Relaxed crystal structures

SiO2 (P3121), relaxed in r2SCAN:
{"group": "P3_121", "cell": {"a": 7.092, "c": 6.791}, "sites": [["Si", "6c", 0.4634, 0.2384, 0.3832], ["O", "3a", 0.2611, 0, "1/3"], ["O", "3b", 0.6232, 0, "5/6"], ["O", "6c", 0.6407, 0.2151, 0.513]]}

ScPO4 (P6422), relaxed in r2SCAN:
{"group": "P6_422", "cell": {"a": 6.469, "c": 6.215}, "sites": [["Sc", "3c", 0.5, 0, 0], ["P", "3d", 0.5, 0, 0.5], ["O", "12k", 0.1466, 0.4371, 0.6814]]}
